Relaxed structures from a DFT study of one Xe atom in organosilicate glass (SiCOH) with one methyl group to each Si (modelled as Si22C22O33H66)

They can include metastable forms, forms that only their symmetry keeps from distorting, and reference structures, such as a clean host or a free molecule. Many lattices were held, and may come from another functional. Learned potentials proposed many of the starting structures, and made any amorphous part.

A cell of the film with one added Xe (22 C, 66 H, 33 O, 22 Si and 1 Xe atoms), relaxed in r2SCAN+rVV10:
144
Lattice="11.8319 -0.1017 0.5703 -0.1065 12.2159 -0.0664 0.5727 -0.072 11.2829" pbc="T T T"
H 1.693 7.973 0.303
H 2.668 6.488 0.366
Si 1.671 1.026 0.539
H 8.625 3.812 0.542
O 5.147 1.8 0.671
H 4.806 6.154 0.723
O 11.602 5.367 0.822
O 1.295 11.654 0.751
C 1.99 7.132 0.934
C 5.517 5.353 0.953
H 4.958 4.42 1.075
H 11.187 1.591 1.263
Si 7.296 11.254 1.273
Si 0.55 6.147 1.511
O 7.152 9.658 1.508
H 9.735 11.359 1.547
Si 8.121 8.365 1.623
O 0.042 9.542 1.731
H 9.089 0.738 1.817
H 2.549 7.521 1.79
H 3.339 9.69 1.79
O 2.142 1.74 1.927
C 8.875 11.889 1.969
O 5.985 11.951 1.966
Si 5.65 1.295 2.123
Si 1.114 10.719 2.074
O 7.241 7.188 2.243
O 1.089 4.938 2.455
Si 6.472 5.785 2.464
O 6.942 2.145 2.552
H 10.001 3.053 2.579
O 9.355 8.71 2.603
C 2.759 10.095 2.625
O 7.598 4.677 2.83
O 11.325 6.945 2.934
H 3.349 10.913 3.06
H 8.907 11.756 3.056
O 4.449 1.467 3.198
Si 10.858 8.488 3.164
Si 2.901 1.939 3.334
O 0.425 11.614 3.252
H 2.678 9.317 3.392
Si 7.734 3.206 3.518
C 9.549 2.859 3.558
O 2.858 3.494 3.774
Si 1.918 4.827 3.847
O 5.519 5.905 3.768
H 9.795 1.839 3.86
O 2.902 6.116 4.015
H 6.138 10.59 4.204
H 10.022 3.552 4.265
O 2.184 1.066 4.489
Si 4.338 6.404 4.747
Si 0.955 0.025 4.757
H 7.221 9.316 4.78
O 4.465 8.006 4.951
C 10.85 8.88 4.958
H 5.838 3.258 5.072
H 10.293 9.804 5.147
C 6.464 10.043 5.095
C 6.918 3.116 5.179
C 0.707 4.797 5.232
H 11.856 9.014 5.358
H 10.368 8.076 5.523
H 7.08 2.127 5.625
H 11.11 1.716 5.724
H 11.834 5.524 5.662
O 1.356 11.081 5.689
H 10.405 0.1 5.788
H 11.969 3.762 5.816
H 1.759 7.978 5.751
H 6.933 10.751 5.786
H 7.295 3.869 5.876
Si 5.022 9.218 5.883
C 11.285 0.693 6.062
O 3.821 10.29 6.096
H 4.194 4.441 6.226
H 1.177 4.915 6.211
H 8.153 7.604 6.213
H 9.161 6.153 6.286
C 4.405 5.507 6.357
H 7.399 6.019 6.362
C 8.253 6.62 6.684
C 1.715 8.459 6.734
Si 2.299 10.221 6.702
H 5.377 5.602 6.849
H 3.66 5.915 7.046
H 10.141 4.055 7.112
H 0.691 8.372 7.117
H 11.353 0.699 7.152
O 5.386 8.577 7.338
H 8.768 2.987 7.439
H 2.365 7.892 7.411
H 7.596 0.598 7.528
Xe 2.048 2.325 7.676
C 9.724 3.341 7.83
H 10.406 2.49 7.88
H 1.822 5.627 8.091
H 9.077 -0.12 8.186
H 5.085 2.562 8.347
C 2.272 10.945 8.41
C 8.146 0.391 8.453
Si 8.327 6.813 8.518
H 3.166 11.544 8.61
H 1.401 11.586 8.573
Si 5.988 8.746 8.837
H 8.408 1.345 8.911
O 9.603 7.772 8.861
O 6.862 10.119 8.894
O 6.964 7.478 9.095
C 1.937 5.687 9.176
H 2.228 10.153 9.165
H 11.31 10.171 9.184
O 8.487 5.399 9.303
C 5.32 2.817 9.385
H 6.37 3.128 9.42
H 2.569 6.55 9.397
Si 9.577 4.186 9.466
H 2.46 4.787 9.51
Si 7.048 11.589 9.544
H 4.72 3.688 9.665
O 11.055 4.811 9.769
O 5.687 0.033 9.892
H 3.932 8.023 9.977
C 4.699 8.783 10.141
Si 10.327 8.226 10.249
H 4.21 9.76 10.198
C 10.836 9.988 10.155
H 9.979 10.661 10.243
Si 5.031 1.39 10.515
Si 12.116 5.75 10.537
O 11.657 7.312 10.468
O 3.451 1.099 10.742
H 12.178 1.141 10.869
H 8.05 2.794 10.883
C 9.086 3.143 10.911
H 11.562 10.235 10.936
H 9.739 2.268 11.003
H 0.82 2.804 11.013
O 7.838 11.49 10.96
H 5.164 8.582 11.114
C 0.702 1.734 11.21
H 6.755 5.176 11.372
O 9.271 7.903 11.449

A cell of the film with one added Xe (22 C, 66 H, 33 O, 22 Si and 1 Xe atoms), relaxed in r2SCAN+rVV10:
144
Lattice="11.8319 -0.1017 0.5703 -0.1065 12.2159 -0.0664 0.5727 -0.072 11.2829" pbc="T T T"
Si 1.71 0.839 0.336
H 1.522 7.648 0.289
H 2.476 6.173 0.526
O 5.181 1.815 0.607
H 11.352 1.773 0.551
H 8.263 4.079 0.749
O 11.505 4.995 0.849
H 4.479 6.171 0.799
O 1.101 11.585 0.756
C 5.266 5.454 1.037
C 1.777 6.863 1.005
H 9.828 11.717 1.141
H 4.801 4.48 1.218
Si 7.395 11.442 1.254
Si 0.285 5.942 1.539
O 7.272 9.856 1.514
O 2.065 1.762 1.634
H 3.153 9.518 1.618
Si 8.077 8.479 1.732
H 9.159 0.97 1.823
C 9.031 12.093 1.79
H 2.288 7.317 1.857
O 6.143 12.14 2.038
Si 5.609 1.409 2.114
Si 0.997 10.62 2.07
O 6.965 7.417 2.17
O 11.733 9.353 2.325
H 9.79 3.258 2.528
Si 6.22 6.023 2.497
C 2.679 9.99 2.484
O 6.685 2.46 2.666
O 0.675 4.899 2.722
O 10.979 6.841 2.688
H 3.326 10.823 2.792
H 9.27 11.782 2.812
O 7.399 4.981 2.881
O 9.194 8.725 2.883
O 4.282 1.395 3.053
Si 2.777 2.001 3.063
Si 10.75 8.367 3.194
H 2.667 9.274 3.314
O 0.388 11.478 3.321
O 2.853 3.58 3.401
C 9.37 3.135 3.532
Si 7.558 3.512 3.572
O 5.255 6.219 3.796
H 9.613 2.129 3.885
Si 1.771 4.704 3.9
H 6.353 9.629 3.908
O 2.619 6.08 4.133
O 1.916 1.31 4.236
H 9.889 3.855 4.178
H 6.865 8.1 4.618
H 0.342 8.629 4.627
Si 0.999 0.05 4.712
Si 4.045 6.436 4.853
C 6.557 9.119 4.854
C 11.095 8.524 4.998
Xe 7.4 0.317 5.268
C 6.857 3.633 5.288
O 3.996 8 5.298
H 7.405 9.614 5.331
H 5.913 3.089 5.385
C 0.882 4.196 5.432
H 10.68 9.453 5.404
H 6.661 4.684 5.499
H 10.657 7.688 5.549
O 1.814 11.293 5.557
H 10.72 1.178 5.693
H 4.088 1.328 5.79
H 12.028 3.271 5.784
H 0.292 5.033 5.825
Si 5.05 9.1 5.897
O 4.324 10.545 5.896
H 7.538 3.26 6.054
H 1.566 3.864 6.218
H 4.181 4.333 6.176
C 11.39 0.53 6.264
H 8.483 7.731 6.341
C 4.231 5.407 6.376
H 9.003 6.039 6.411
H 7.283 6.444 6.43
Si 3.107 11.403 6.565
H 10.7 11.892 6.557
C 3.785 0.943 6.768
C 8.267 6.758 6.788
H 5.169 5.605 6.904
H 11.734 1.091 7.141
H 3.419 5.662 7.063
H 2.998 1.596 7.165
H 9.585 3.369 7.279
H 7.641 10.754 7.349
H 4.649 0.995 7.438
O 5.421 8.704 7.429
H 8.683 12.044 7.987
H 8.249 2.485 8.052
H 1.537 5.783 8.077
H 2.282 9.642 8.07
C 9.247 2.908 8.214
C 2.616 10.679 8.194
C 8.113 11.149 8.249
H 9.925 2.077 8.438
Si 8.309 6.866 8.625
H 8.818 10.387 8.604
H 1.787 11.243 8.634
H 4.259 2.944 8.664
H 1.845 4.214 8.828
H 3.439 10.701 8.915
C 1.66 5.272 9.038
Si 5.719 8.597 9.019
O 9.664 7.66 9.054
O 7.049 7.693 9.214
O 8.277 5.383 9.295
H 11.571 9.915 9.287
O 6.008 0.473 9.54
H 5.716 3.56 9.457
H 2.542 5.688 9.527
C 4.765 3.04 9.627
Si 9.243 4.1 9.63
H 3.359 8.209 9.623
Si 6.899 11.399 9.604
H 4.335 6.724 9.702
O 5.968 10.067 9.679
H 0.618 0.913 9.82
O 10.771 4.647 9.82
C 4.333 7.8 9.902
H 1.306 2.508 10.195
H 4.156 3.684 10.272
C 11.09 9.796 10.264
H 10.287 10.538 10.334
Si 10.434 8.087 10.424
Si 5.046 1.421 10.457
C 0.956 1.568 10.631
Si 11.954 5.435 10.58
O 11.659 7.04 10.638
O 3.651 0.617 10.738
O 7.779 11.628 10.948
H 4.462 7.941 10.978
H 11.83 10.015 11.04
H 7.65 3.011 11.184
C 8.7 3.313 11.197
H 9.301 2.417 11.394
H 6.493 5.3 11.445
O 9.381 7.931 11.655

A cell of the film with one added Xe (22 C, 66 H, 33 O, 22 Si and 1 Xe atoms), relaxed in r2SCAN+rVV10:
144
Lattice="11.8319 -0.1017 0.5703 -0.1065 12.2159 -0.0664 0.5727 -0.072 11.2829" pbc="T T T"
Si 1.717 0.842 0.332
H 1.522 7.635 0.272
H 2.477 6.16 0.514
O 5.186 1.806 0.61
H 11.349 1.757 0.562
H 8.275 4.104 0.771
O 11.496 4.986 0.842
H 4.493 6.199 0.793
O 1.118 11.585 0.756
C 5.276 5.476 1.028
C 1.776 6.852 0.99
H 9.823 11.708 1.143
H 4.806 4.502 1.198
Si 7.39 11.434 1.257
Si 0.282 5.936 1.527
O 7.274 9.847 1.517
O 2.074 1.769 1.627
H 3.165 9.515 1.621
Si 8.092 8.478 1.737
H 9.156 0.965 1.821
H 2.286 7.309 1.841
C 9.026 12.088 1.791
O 6.137 12.127 2.044
Si 5.609 1.399 2.117
Si 1.013 10.621 2.069
O 6.993 7.409 2.189
O 11.753 9.351 2.323
Si 6.226 6.024 2.498
C 2.692 9.99 2.487
H 9.785 3.267 2.553
O 6.692 2.442 2.671
O 0.672 4.898 2.715
O 10.98 6.842 2.671
H 3.342 10.82 2.795
H 9.263 11.777 2.814
O 7.388 4.966 2.885
O 9.213 8.741 2.881
O 4.282 1.397 3.056
Si 2.78 2.01 3.058
Si 10.766 8.366 3.189
H 2.677 9.274 3.316
O 0.397 11.48 3.316
O 2.86 3.59 3.392
C 9.363 3.134 3.555
Si 7.549 3.502 3.583
O 5.254 6.225 3.79
H 9.612 2.128 3.902
Si 1.773 4.711 3.889
H 6.383 9.643 3.919
O 2.615 6.092 4.116
O 1.911 1.325 4.228
H 9.875 3.854 4.207
H 6.871 8.103 4.627
H 0.364 8.581 4.619
Si 1.001 0.06 4.706
Si 4.039 6.453 4.839
C 6.568 9.124 4.866
C 11.117 8.504 4.993
Xe 7.424 0.316 5.275
C 6.824 3.625 5.289
O 3.992 8.022 5.269
H 5.881 3.077 5.372
C 0.895 4.202 5.427
H 10.727 9.439 5.408
H 7.413 9.609 5.359
H 6.62 4.676 5.493
H 10.66 7.673 5.538
O 1.82 11.312 5.554
H 10.723 1.191 5.685
H 4.097 1.34 5.773
H 12.04 3.276 5.782
H 0.307 5.037 5.827
Si 5.047 9.11 5.888
O 4.331 10.56 5.891
H 7.494 3.257 6.069
H 1.585 3.868 6.208
H 4.17 4.361 6.178
C 11.387 0.534 6.254
H 8.493 7.7 6.334
C 4.216 5.437 6.37
H 8.994 6.003 6.424
H 7.278 6.426 6.432
H 10.69 11.894 6.534
Si 3.115 11.422 6.559
C 3.796 0.962 6.755
C 8.264 6.733 6.791
H 5.15 5.641 6.904
H 3.399 5.696 7.05
H 11.725 1.084 7.14
H 3.009 1.617 7.148
H 9.523 3.335 7.298
H 4.662 1.018 7.422
O 5.397 8.698 7.421
H 7.656 10.751 7.351
H 8.698 12.035 8
H 8.188 2.477 8.102
H 1.529 5.741 8.066
H 2.283 9.665 8.064
C 9.194 2.89 8.244
C 2.624 10.7 8.188
C 8.121 11.143 8.256
H 9.866 2.054 8.467
Si 8.3 6.861 8.626
H 8.818 10.377 8.617
H 1.799 11.268 8.632
H 4.291 2.956 8.66
H 1.842 4.185 8.838
H 3.449 10.716 8.907
C 1.654 5.245 9.034
Si 5.706 8.597 9.009
O 9.651 7.662 9.052
O 7.036 7.693 9.2
O 8.268 5.387 9.316
H 11.583 9.903 9.282
O 6.014 0.476 9.536
H 5.735 3.571 9.479
H 2.535 5.67 9.517
C 4.783 3.048 9.631
Si 9.227 4.097 9.647
H 3.348 8.215 9.616
Si 6.897 11.397 9.601
H 4.32 6.729 9.701
O 5.959 10.069 9.664
H 0.618 0.916 9.821
O 10.764 4.629 9.81
C 4.321 7.805 9.898
H 1.294 2.513 10.209
H 4.162 3.687 10.271
C 11.101 9.785 10.259
H 10.302 10.531 10.33
Si 10.435 8.08 10.418
Si 5.053 1.424 10.455
C 0.953 1.566 10.637
Si 11.947 5.418 10.571
O 11.654 7.023 10.62
O 3.654 0.626 10.727
H 4.449 7.949 10.973
H 11.843 9.998 11.035
O 7.768 11.62 10.952
H 7.655 3.022 11.232
C 8.703 3.329 11.228
H 9.311 2.438 11.428
H 6.506 5.327 11.437
O 9.391 7.931 11.657

A cell of the film (22 C, 66 H, 33 O and 22 Si atoms), relaxed in r2SCAN+rVV10:
143
Lattice="11.8319 -0.1017 0.5703 -0.1065 12.2159 -0.0664 0.5727 -0.072 11.2829" pbc="T T T"
H 1.695 7.79 0.315
Si 1.717 0.983 0.454
H 8.196 3.567 0.455
O 5.211 1.925 0.637
H 2.68 6.332 0.569
H 4.865 6.31 0.695
O 1.096 11.678 0.68
H 11.326 1.871 0.843
O 11.664 5.163 0.86
C 5.538 5.489 0.964
C 1.956 7.009 1.035
H 4.948 4.571 1.058
Si 7.358 11.317 1.2
O 7.219 9.725 1.469
H 9.8 11.462 1.466
Si 0.47 6.062 1.562
H 3.217 9.741 1.62
Si 8.132 8.42 1.748
H 9.132 0.828 1.753
O 2.132 1.699 1.858
H 2.45 7.477 1.891
O 6.045 12.025 1.872
C 8.931 11.974 1.892
Si 1.025 10.767 2.031
Si 5.691 1.358 2.076
O 11.824 9.441 2.322
O 7.182 7.307 2.394
Si 6.421 5.884 2.526
C 2.717 10.19 2.484
O 6.948 2.214 2.583
H 9.972 3.117 2.636
O 0.882 4.955 2.68
O 11.159 6.93 2.761
O 9.301 8.809 2.799
H 3.344 11.027 2.818
O 7.538 4.766 2.891
H 8.967 11.83 2.977
O 4.457 1.448 3.122
Si 2.92 1.945 3.244
Si 10.84 8.463 3.19
O 0.373 11.688 3.216
H 2.706 9.455 3.295
C 9.515 2.946 3.618
Si 7.7 3.29 3.565
O 2.911 3.521 3.602
O 5.406 5.963 3.788
H 9.743 1.922 3.928
Si 1.885 4.748 3.936
O 2.786 6.092 4.14
H 6.084 10.461 4.064
H 10.001 3.638 4.316
O 2.2 1.129 4.44
Si 1.024 0.027 4.71
H 0.306 8.753 4.693
H 7.177 9.204 4.661
Si 4.244 6.431 4.804
O 4.312 8.044 4.989
C 11.076 8.677 5
C 6.444 9.957 4.968
H 5.778 3.318 5.077
C 6.857 3.192 5.212
H 10.673 9.632 5.35
O 1.528 10.983 5.448
C 0.907 4.387 5.453
H 10.572 7.875 5.548
H 6.955 10.699 5.593
H 11.009 1.506 5.72
H 7.019 2.21 5.672
H 12.044 3.46 5.85
H 0.32 5.265 5.75
H 7.206 3.959 5.909
Si 5.04 9.202 5.879
C 11.482 0.67 6.241
O 3.949 10.344 6.248
H 1.55 4.111 6.294
H 4.178 4.486 6.316
H 10.708 -0.075 6.447
C 4.387 5.556 6.423
H 7.378 6.245 6.398
H 9.146 6.213 6.391
H 8.283 7.756 6.351
H 1.98 8.042 6.36
Si 2.387 10.441 6.725
C 8.271 6.748 6.778
H 5.378 5.662 6.871
H 9.921 4.089 7.059
H 3.666 5.97 7.135
H 11.856 1.036 7.203
C 1.749 8.752 7.163
H 7.936 0.257 7.321
O 5.522 8.493 7.265
H 0.663 8.748 7.301
H 8.671 2.899 7.449
H 2.73 0.437 7.813
H 10.368 2.559 7.812
C 9.608 3.344 7.798
H 9.018 11.378 7.982
H 1.64 5.835 8.054
H 2.202 8.377 8.087
C 2.267 11.675 8.093
C 8.424 -0.022 8.26
H 1.234 11.793 8.439
H 9.003 0.834 8.611
H 4.4 2.833 8.553
Si 8.302 6.844 8.622
Si 5.896 8.713 8.831
H 1.988 4.333 8.921
C 1.768 5.397 9.049
O 9.616 7.716 9.04
O 6.562 10.176 9.003
H 2.875 11.401 8.959
O 6.971 7.56 9.214
H 5.844 3.517 9.317
O 8.369 5.377 9.322
H 11.477 10.019 9.37
C 4.877 3.041 9.516
Si 9.42 4.125 9.462
H 2.637 5.868 9.515
Si 7.112 11.623 9.458
O 5.961 0.423 9.679
H 3.932 7.602 9.79
H 3.727 9.365 9.82
O 10.879 4.701 9.903
C 4.449 8.552 9.948
H 0.681 1.429 9.958
H 4.259 3.772 10.049
C 10.959 9.863 10.322
Si 10.393 8.118 10.416
H 10.118 10.562 10.36
Si 5.066 1.498 10.5
H 7.846 2.555 10.567
Si 12.056 5.558 10.587
O 11.689 7.147 10.58
O 3.623 0.817 10.811
H 1.268 2.907 10.755
C 8.834 2.974 10.777
C 0.958 1.872 10.92
H 9.535 2.139 10.893
O 7.887 11.511 10.88
H 4.793 8.572 10.989
H 11.659 10.105 11.127
H 6.815 5.29 11.418
O 9.37 7.827 11.653

A cell of the film (22 C, 66 H, 33 O and 22 Si atoms), relaxed in r2SCAN+rVV10:
143
Lattice="11.8319 -0.1017 0.5703 -0.1065 12.2159 -0.0664 0.5727 -0.072 11.2829" pbc="T T T"
H 1.619 7.701 0.247
H 6.001 5.252 0.294
Si 1.675 0.935 0.408
H 2.593 6.236 0.492
O 5.138 1.808 0.665
H 8.29 4.122 0.809
O 1.21 11.629 0.79
H 11.208 1.632 0.856
O 11.576 5.076 0.859
H 4.732 6.344 0.85
C 1.889 6.926 0.968
C 5.349 5.489 1.141
Si 7.287 11.225 1.142
H 4.688 4.634 1.326
H 9.734 11.46 1.317
O 7.21 9.621 1.383
Si 0.411 5.998 1.536
H 9.01 0.783 1.695
O 2.087 1.811 1.721
Si 8.181 8.352 1.66
H 3.295 9.595 1.682
H 2.404 7.394 1.812
O 0.054 9.479 1.764
C 8.862 11.919 1.794
O 5.991 11.913 1.883
Si 5.592 1.233 2.107
Si 1.115 10.665 2.101
O 7.317 7.161 2.288
C 2.793 10.049 2.543
H 9.781 3.198 2.615
Si 6.332 5.923 2.63
O 6.8 2.121 2.675
O 0.845 4.922 2.676
O 11.12 6.884 2.742
O 9.328 8.806 2.713
H 3.425 10.879 2.885
H 8.943 11.735 2.871
O 4.305 1.301 3.101
Si 2.835 1.996 3.137
O 7.254 4.695 3.14
Si 10.844 8.428 3.167
O 0.471 11.51 3.343
H 2.759 9.316 3.356
O 2.98 3.574 3.476
C 9.378 2.933 3.599
H 5.999 9.821 3.638
Si 7.546 3.187 3.672
H 9.661 1.899 3.814
Si 1.892 4.731 3.898
O 5.375 6.366 3.862
O 2.739 6.106 4.13
O 1.958 1.34 4.319
H 9.875 3.584 4.329
H 7.025 8.636 4.455
C 6.417 9.531 4.606
H 0.266 8.741 4.705
Si 1.008 0.088 4.757
Si 4.13 6.525 4.88
H 7.076 10.339 4.943
C 11.041 8.643 4.985
H 0.27 3.436 5.194
H 5.745 2.982 5.321
O 4.015 8.097 5.282
H 10.608 9.591 5.32
C 6.839 2.941 5.367
C 0.955 4.26 5.413
H 10.543 7.834 5.526
H 10.715 1.232 5.622
O 1.761 11.337 5.667
H 7.113 1.957 5.768
H 0.363 5.108 5.775
Si 5.07 9.232 5.812
H 4.006 1.377 5.955
H 7.179 3.702 6.076
O 4.267 10.609 6.062
C 11.354 0.584 6.229
H 1.618 3.936 6.221
H 4.282 4.418 6.166
H 8.332 7.627 6.248
C 4.355 5.488 6.39
H 9.122 6.046 6.376
H 7.359 6.166 6.405
H 10.644 11.953 6.507
C 8.282 6.65 6.739
Si 3.029 11.447 6.708
C 3.703 0.986 6.931
H 5.325 5.663 6.865
H 11.661 1.152 7.114
H 3.585 5.728 7.129
H 7.214 11.591 7.097
O 5.696 8.701 7.217
H 2.924 1.64 7.339
H 9.634 3.384 7.343
H 4.571 1.025 7.596
H 8.44 10.574 7.876
C 7.852 11.494 7.983
H 8.65 0.125 8.065
H 8.262 2.54 8.08
H 1.62 5.609 8.053
H 2.124 9.693 8.18
C 9.269 2.925 8.269
C 2.516 10.707 8.321
H 9.919 2.073 8.496
Si 8.357 6.84 8.572
H 4.419 3.1 8.692
Si 5.796 8.581 8.831
H 1.726 11.302 8.79
H 1.861 4.092 8.928
O 9.742 7.608 8.952
H 3.351 10.668 9.028
C 1.714 5.17 9.052
O 7.138 7.733 9.156
H 3.403 8.018 9.173
O 8.3 5.391 9.313
H 11.536 9.962 9.26
H 4.484 6.627 9.42
H 5.904 3.588 9.524
H 2.607 5.587 9.52
O 5.913 10.065 9.491
Si 6.811 11.421 9.499
O 5.911 0.483 9.615
C 4.37 7.705 9.574
C 4.908 3.154 9.668
Si 9.272 4.121 9.681
O 10.799 4.668 9.871
C 11.022 9.801 10.213
H 10.155 10.472 10.241
H 4.339 3.848 10.296
Si 10.484 8.05 10.334
Si 5.012 1.511 10.493
H 1.002 2.641 10.548
O 11.767 7.066 10.539
H 12.309 0.93 10.569
Si 12.021 5.451 10.572
O 3.539 0.844 10.696
H 4.359 7.889 10.651
O 7.752 11.448 10.826
C 0.79 1.618 10.869
H 11.709 10.075 11.021
H 7.698 3.01 11.261
C 8.738 3.346 11.262
H 9.369 2.474 11.469
O 9.442 7.795 11.563
